Relaxed crystal structures

TlTaSBr4 (C2), relaxed in vdW-DF-cx:
{"group": "C2", "cell": {"a": 12.183, "b": 4.887, "c": 7.222, "beta": 108.53}, "sites": [["Tl", "2a", 0, 0, 0], ["Ta", "2b", 0, 0.5602, 0.5], ["S", "2b", 0, 0.0086, 0.5], ["Br", "4c", 0.1493, 0.4854, 0.3279], ["Br", "4c", 0.1565, 0.4829, 0.8257]]}

Tl3TaS4 (I-43m), relaxed in vdW-DF-cx:
{"group": "I-43m", "cell": {"a": 7.613}, "sites": [["Ta", "2a", 0, 0, 0], ["Tl", "6b", 0, 0.5, 0.5], ["S", "8c", 0.1731, 0.1731, 0.1731]]}

TlBr (Cmcm), relaxed in vdW-DF-cx:
{"group": "Cmcm", "cell": {"a": 4.279, "b": 12.164, "c": 4.987}, "sites": [["Tl", "4c", 0, 0.3909, 0.25], ["Br", "4c", 0, 0.134, 0.25]]}

TlBr (Fm-3m), relaxed in vdW-DF-cx:
{"group": "Fm-3m", "cell": {"a": 6.591}, "sites": [["Tl", "4a", 0, 0, 0], ["Br", "4b", 0.5, 0.5, 0.5]]}

TlBr (I41md), relaxed in rev-vdW-DF2:
{"group": "I4_1md", "cell": {"a": 4.282, "c": 15.687}, "sites": [["Tl", "4a", 0, 0, 0], ["Br", "4a", 0, 0, 0.4135]]}

TlBr (R3m), relaxed in rev-vdW-DF2:
{"group": "R3m", "cell": {"a": 13.925, "c": 4.36}, "sites": [["Tl", "9b", 0.8987, 0.1013, 0.48], ["Br", "9b", 0.104, 0.896, -0.0143]]}

TlBr (I41md), relaxed in vdW-DF-cx:
{"group": "I4_1md", "cell": {"a": 4.246, "c": 15.519}, "sites": [["Tl", "4a", 0, 0, 0], ["Br", "4a", 0, 0, 0.4135]]}

TlTaBr6 (I-4), relaxed in vdW-DF-cx:
{"group": "I-4", "cell": {"a": 7.014, "c": 10.821}, "sites": [["Ta", "2a", 0, 0, 0], ["Tl", "2c", 0, 0.5, 0.25], ["Br", "4e", 0, 0, 0.2341], ["Br", "8g", 0.3066, 0.1853, 0.0067]]}

TlBr2 (I-42m), relaxed in vdW-DF-cx:
{"group": "I-42m", "cell": {"a": 7.25, "c": 8.548}, "sites": [["Tl", "2a", 0, 0, 0], ["Tl", "2b", 0, 0, 0.5], ["Br", "8i", 0.2059, 0.2059, 0.1795]]}

Tl4TaS4Br (I-4), relaxed in rev-vdW-DF2:
{"group": "I-4", "cell": {"a": 8.756, "c": 8.354}, "sites": [["Ta", "2a", 0, 0, 0], ["Br", "2c", 0, 0.5, 0.25], ["S", "8g", 0.215, 0.021, 0.1534], ["Tl", "8g", 0.2474, 0.3422, 0.0283]]}

TlBr (Pm-3m), relaxed in vdW-DF-cx:
{"group": "Pm-3m", "cell": {"a": 3.93}, "sites": [["Tl", "1a", 0, 0, 0], ["Br", "1b", 0.5, 0.5, 0.5]]}

TlBr (P-6m2), relaxed in vdW-DF-cx:
{"group": "P-6m2", "cell": {"a": 4.396, "c": 4.202}, "sites": [["Tl", "1a", 0, 0, 0], ["Br", "1d", "1/3", "2/3", 0.5]]}
